Relaxed surfaces of GaS (P2/m)

Miller indices refer to the conventional cell with roughly a = 13.8 Å, b = 3.6 Å, c = 8.5 Å, beta = 125.3°. A slab's termination, or an adsorbate's site, needn't be the most stable one. Unless it was free, the lattice is the bulk crystal's, which may come from another functional.

A (001) slab (16 Ga and 16 S atoms), relaxed in r2SCAN+rVV10:
32
Lattice="3.5789 0 0 0 13.8403 0 0 0 26.1239" pbc="T T F"
S 0 6.806 6.974
S 1.789 3.742 7.187
S 1.789 10.06 7.756
S 0 0.505 7.935
Ga 1.789 7.747 8.107
Ga 0 4.824 8.245
Ga 1.789 1.874 8.534
Ga 0 10.618 9.164
Ga 0 12.939 9.856
Ga 1.789 7.851 10.488
Ga 0 4.881 10.746
Ga 1.789 1.978 10.917
S 0 9.217 11.083
S 1.789 13.506 11.262
S 1.789 5.964 11.803
S 0 2.92 12.045
S 0 11.658 14.079
S 1.789 8.614 14.321
S 1.789 1.072 14.862
S 0 5.361 15.041
Ga 1.789 12.6 15.207
Ga 0 9.697 15.378
Ga 1.789 6.727 15.636
Ga 0 1.639 16.268
Ga 0 3.96 16.96
Ga 1.789 12.705 17.59
Ga 0 9.754 17.879
Ga 1.789 6.831 18.016
S 0 0.233 18.189
S 1.789 4.518 18.368
S 1.789 10.836 18.937
S 0 7.772 19.15
